Relaxed structures: P-3m1 Ag2BaS2(0001) on R-3 MgTiO3(0001)

4 cells of Ag2BaS2(0001) on 3 of MgTiO3(0001), with [2-1-10] along [10-10]; the film is strained by +0.4% and +0.4% in the plane and −0.2% along its normal. The learned potential PET-MAD placed the film on the substrate, for up to three pairs of terminations. DFT then relaxed up to 6 Å on each side of the interface, with the rest of the substrate held and the rest of the film rigid, and the same atoms of each slab alone.

The interface (32 Ag, 16 Ba, 24 Mg, 72 O, 32 S and 24 Ti atoms), relaxed in r2SCAN+rVV10:
200
Lattice="0 8.7375 0 -7.5669 -4.3688 0 0 0 60.48" pbc="T T F"
Mg -5.047 -0.001 7.595
Mg -0.003 -0.001 7.595
Mg -2.525 4.367 7.595
O -5.937 -1.639 7.927
O -3.183 0.048 7.925
O -6.02 1.589 7.924
O -0.976 1.589 7.924
O -3.414 2.729 7.927
O -5.705 4.417 7.925
O -0.661 4.417 7.925
O -3.498 5.957 7.924
O -0.892 7.098 7.927
Ti -2.526 -1.457 8.749
Ti -5.048 2.912 8.749
Ti -0.003 2.912 8.749
Ti -5.048 -2.913 9.258
Ti -2.525 1.456 9.258
Ti -0.003 5.825 9.258
O -6.719 -2.778 10.123
O -4.091 -1.531 10.122
O -6.847 -0.061 10.121
O -1.802 -0.061 10.121
O -4.197 1.591 10.123
O -6.613 2.838 10.122
O -1.569 2.838 10.122
O -4.325 4.308 10.121
O -1.675 5.959 10.123
Mg -5.045 0.001 11.073
Mg -0.001 0.001 11.073
Mg -2.523 4.369 11.073
Mg -2.523 -1.456 11.615
Mg -5.045 2.913 11.615
Mg 0 2.913 11.615
O -5.741 -1.374 12.539
O -3.506 0.084 12.539
O -5.886 1.29 12.539
O -0.842 1.29 12.539
O -3.219 2.995 12.539
O -6.029 4.453 12.539
O -0.984 4.453 12.539
O -3.364 5.659 12.539
O -0.697 7.363 12.539
Ti -5.045 -2.913 13.341
Ti -2.522 1.456 13.341
Ti 0 5.825 13.341
Ti -5.045 0 13.955
Ti 0 0 13.955
Ti -2.522 4.369 13.955
O -6.583 -2.996 14.757
O -4.348 -1.538 14.757
O -6.725 0.166 14.757
O -1.681 0.166 14.757
O -4.061 1.372 14.757
O -6.87 2.83 14.757
O -1.826 2.83 14.757
O -4.203 4.535 14.757
O -1.538 5.741 14.757
Mg -2.522 -1.456 15.653
Mg -5.045 2.913 15.653
Mg 0 2.913 15.653
Mg -5.045 -2.913 16.244
Mg -2.522 1.456 16.244
Mg 0 5.825 16.244
O -6.029 -1.372 17.14
O -3.364 -0.166 17.14
O -5.741 1.538 17.14
O -0.697 1.538 17.14
O -3.506 2.996 17.14
O -5.886 4.203 17.14
O -0.842 4.203 17.14
O -3.219 5.907 17.14
O -0.984 7.365 17.14
Ti -5.045 0 17.943
Ti 0 0 17.943
Ti -2.522 4.369 17.943
Ti -2.522 -1.456 18.556
Ti -5.045 2.913 18.556
Ti 0 2.913 18.556
O -6.87 -2.995 19.359
O -4.203 -1.29 19.359
O -6.583 -0.084 19.359
O -1.538 -0.084 19.359
O -4.348 1.374 19.359
O -6.725 3.078 19.359
O -1.681 3.078 19.359
O -4.061 4.285 19.359
O -1.826 5.743 19.359
Mg 0 5.825 20.218
Mg -5.045 -2.913 20.277
Mg -2.522 1.456 20.276
Mg -7.566 -4.361 20.849
Mg -5.039 -0.006 20.85
Mg -2.531 4.366 20.85
O -6.005 1.556 21.711
O -0.695 4.419 21.712
O -0.87 7.127 21.711
O -5.903 -1.619 21.783
O -3.217 0.071 21.781
O -0.977 1.546 21.781
O -3.374 2.748 21.782
O -5.737 4.434 21.782
O -3.495 5.92 21.784
Ti -5.052 2.903 22.619
Ti -0.007 2.92 22.619
Ti -2.51 7.281 22.619
Ti 0 5.823 23.042
Ti -5.046 -2.912 23.183
Ti -2.525 1.455 23.168
O -6.933 -0.043 23.911
O -6.587 2.753 23.91
O -1.614 6.024 23.913
O -6.707 -2.771 23.999
O -4.091 -1.548 24.001
O -1.76 -0.037 23.979
O -4.197 1.539 23.98
O -1.613 2.861 23.98
O -4.341 4.313 23.999
Mg -5.164 -0.049 24.64
Mg -7.468 4.288 24.636
Mg -2.507 4.493 24.633
Ag -2.729 -0.887 26.039
Ag -0.415 2.439 26.044
Ag -4.442 2.802 26.044
Ag -0.015 5.815 26.387
S -6.132 -0.584 26.999
S -6.543 3.712 27
S -2.498 5.573 26.998
S -2.534 1.443 27.059
Ba -5.06 5.815 28.727
Ba -1.31 -0.754 28.987
Ba -5.052 1.483 28.986
Ba -1.248 3.604 28.989
S -7.55 -2.948 30.75
S -3.834 -0.756 30.75
S -3.795 3.668 30.75
S -0.015 5.812 30.777
Ag -6.323 -0.742 31.626
Ag -2.539 1.442 31.626
Ag -6.323 3.626 31.626
Ag -2.539 5.811 31.626
Ag -3.8 -0.742 33.401
Ag -0.017 1.442 33.401
Ag -3.8 3.626 33.401
Ag -0.017 5.811 33.401
S -6.323 -0.742 34.267
S -2.539 1.442 34.267
S -6.323 3.626 34.267
S -2.539 5.811 34.267
Ba -5.061 1.442 36.106
Ba -1.278 3.626 36.106
Ba -5.061 5.811 36.106
Ba -1.278 7.995 36.106
S -3.8 -0.742 37.945
S -0.017 1.442 37.945
S -3.8 3.626 37.945
S -0.017 5.811 37.945
Ag -6.323 -0.742 38.811
Ag -2.539 1.442 38.811
Ag -6.323 3.626 38.811
Ag -2.539 5.811 38.811
Ag -3.8 -0.742 40.586
Ag -0.017 1.442 40.586
Ag -3.8 3.626 40.586
Ag -0.017 5.811 40.586
S -6.323 -0.742 41.452
S -2.539 1.442 41.452
S -6.323 3.626 41.452
S -2.539 5.811 41.452
Ba -5.061 1.442 43.291
Ba -1.278 3.626 43.291
Ba -5.061 5.811 43.291
Ba -1.278 7.995 43.291
S -3.8 -0.742 45.13
S -0.017 1.442 45.13
S -3.8 3.626 45.13
S -0.017 5.811 45.13
Ag -6.323 -0.742 45.996
Ag -2.539 1.442 45.996
Ag -6.323 3.626 45.996
Ag -2.539 5.811 45.996
Ag -3.8 -0.742 47.771
Ag -0.017 1.442 47.771
Ag -3.8 3.626 47.771
Ag -0.017 5.811 47.771
S -6.318 -0.742 48.654
S -2.535 1.442 48.654
S -6.318 3.627 48.654
S -2.535 5.811 48.654
Ba -5.056 1.443 50.489
Ba -1.273 3.627 50.489
Ba -5.056 5.811 50.489
Ba -1.273 7.996 50.489
S -3.796 -0.743 52.412
S -0.012 1.441 52.412
S -3.796 3.625 52.412
S -0.012 5.81 52.412
Ag -6.32 -0.743 52.876
Ag -2.536 1.441 52.876
Ag -6.32 3.625 52.876
Ag -2.536 5.81 52.876

The strained slab of P-3m1 Ag2BaS2(0001) alone (32 Ag, 16 Ba and 32 S atoms), relaxed in r2SCAN+rVV10:
80
Lattice="0 8.7375 0 -7.5669 -4.3688 0 0 0 40.32" pbc="T T F"
Ag -3.805 -0.746 6.982
Ag -0.021 1.438 6.983
Ag -3.802 3.622 6.982
Ag -0.02 5.807 6.982
S -6.325 -0.744 7.45
S -2.543 1.44 7.45
S -6.324 3.624 7.45
S -2.542 5.809 7.45
Ba -5.066 1.441 9.374
Ba -1.281 3.624 9.376
Ba -5.066 5.808 9.37
Ba -1.283 7.993 9.372
S -3.804 -0.746 11.206
S -0.02 1.439 11.206
S -3.803 3.624 11.207
S -0.02 5.808 11.206
Ag -6.327 -0.745 12.088
Ag -2.544 1.44 12.088
Ag -6.327 3.624 12.088
Ag -2.544 5.808 12.088
Ag -3.805 -0.745 13.863
Ag -0.022 1.44 13.863
Ag -3.805 3.624 13.863
Ag -0.022 5.808 13.863
S -6.327 -0.745 14.729
S -2.544 1.44 14.729
S -6.327 3.624 14.729
S -2.544 5.808 14.729
Ba -5.066 1.439 16.568
Ba -1.283 3.624 16.568
Ba -5.066 5.808 16.568
Ba -1.283 7.993 16.568
S -3.805 -0.745 18.407
S -0.022 1.44 18.407
S -3.805 3.624 18.407
S -0.022 5.808 18.407
Ag -6.327 -0.745 19.273
Ag -2.544 1.44 19.273
Ag -6.327 3.624 19.273
Ag -2.544 5.808 19.273
Ag -3.805 -0.745 21.048
Ag -0.022 1.44 21.048
Ag -3.805 3.624 21.048
Ag -0.022 5.808 21.048
S -6.327 -0.745 21.914
S -2.544 1.44 21.914
S -6.327 3.624 21.914
S -2.544 5.808 21.914
Ba -5.066 1.439 23.753
Ba -1.283 3.624 23.753
Ba -5.066 5.808 23.753
Ba -1.283 7.993 23.753
S -3.805 -0.745 25.592
S -0.022 1.44 25.592
S -3.805 3.624 25.592
S -0.022 5.808 25.592
Ag -6.327 -0.745 26.458
Ag -2.544 1.44 26.458
Ag -6.327 3.624 26.458
Ag -2.544 5.808 26.458
Ag -3.805 -0.745 28.233
Ag -0.022 1.44 28.233
Ag -3.805 3.624 28.233
Ag -0.022 5.808 28.233
S -6.323 -0.745 29.116
S -2.54 1.44 29.116
S -6.323 3.624 29.116
S -2.54 5.809 29.116
Ba -5.061 1.44 30.951
Ba -1.278 3.624 30.951
Ba -5.061 5.809 30.951
Ba -1.278 7.993 30.951
S -3.8 -0.746 32.874
S -0.017 1.438 32.874
S -3.8 3.623 32.874
S -0.017 5.807 32.874
Ag -6.325 -0.746 33.338
Ag -2.541 1.438 33.338
Ag -6.325 3.623 33.338
Ag -2.541 5.807 33.338
